Relaxed crystal structures

CoMnF6 (C2/c), relaxed in r2SCAN+U:
{"group": "C2/c", "cell": {"a": 10.375, "b": 10.308, "c": 7.243, "beta": 135.56}, "sites": [["Mn", "4a", 0, 0, 0], ["Co", "4d", 0.25, 0.25, 0.5], ["F", "4e", 0, 0.939, 0.25], ["F", "4e", 0, 0.3119, 0.25], ["F", "8f", 0.8052, 0.1335, 0.8721], ["F", "8f", 0.1805, 0.1172, 0.2408]]}

KCoMnF7 (C2/c), relaxed in r2SCAN+U:
{"group": "C2/c", "cell": {"a": 13.009, "b": 7.533, "c": 10.48, "beta": 145.24}, "sites": [["K", "4d", 0.25, 0.25, 0.5], ["Mn", "4a", 0, 0, 0], ["Co", "4c", 0.25, 0.25, 0], ["F", "4e", 0, 0.6665, 0.25], ["F", "8f", -0.0064, 0.2146, 0.0697], ["F", "8f", 0.1866, 0.9319, 0.3072], ["F", "8f", 0.8031, 0.9169, 0.9304]]}

KCoMnF7 (Imma), relaxed in r2SCAN+U:
{"group": "Imma", "cell": {"a": 7.296, "b": 10.318, "c": 7.624}, "sites": [["K", "4c", 0.25, 0.25, 0.25], ["Co", "4d", 0.25, 0.25, 0.75], ["Mn", "4a", 0, 0, 0], ["F", "4e", 0, 0.25, 0.6544], ["F", "8h", 0, 0.065, 0.2185], ["F", "16j", 0.1775, 0.1174, 0.9416]]}

KCoMnF7 (P-1), relaxed in r2SCAN+U:
{"group": "P-1", "cell": {"a": 5.268, "b": 5.18, "c": 9.888, "alpha": 92.9, "beta": 88.04, "gamma": 90.03}, "sites": [["K", "2i", 0.2675, 0.752, 0.044], ["Mn", "2i", 0.7837, 0.7234, 0.3195], ["Co", "2i", 0.2865, 0.2299, 0.3133], ["F", "2i", 0.7605, 0.86, 0.4929], ["F", "2i", 0.8064, 0.606, 0.1459], ["F", "2i", 0.3228, 0.269, 0.1214], ["F", "2i", 0.4922, 0.8925, 0.2814], ["F", "2i", 0.0762, 0.5577, 0.3537], ["F", "2i", 0.6004, 0.4425, 0.3645], ["F", "2i", 0.9701, 0.0043, 0.2688]]}
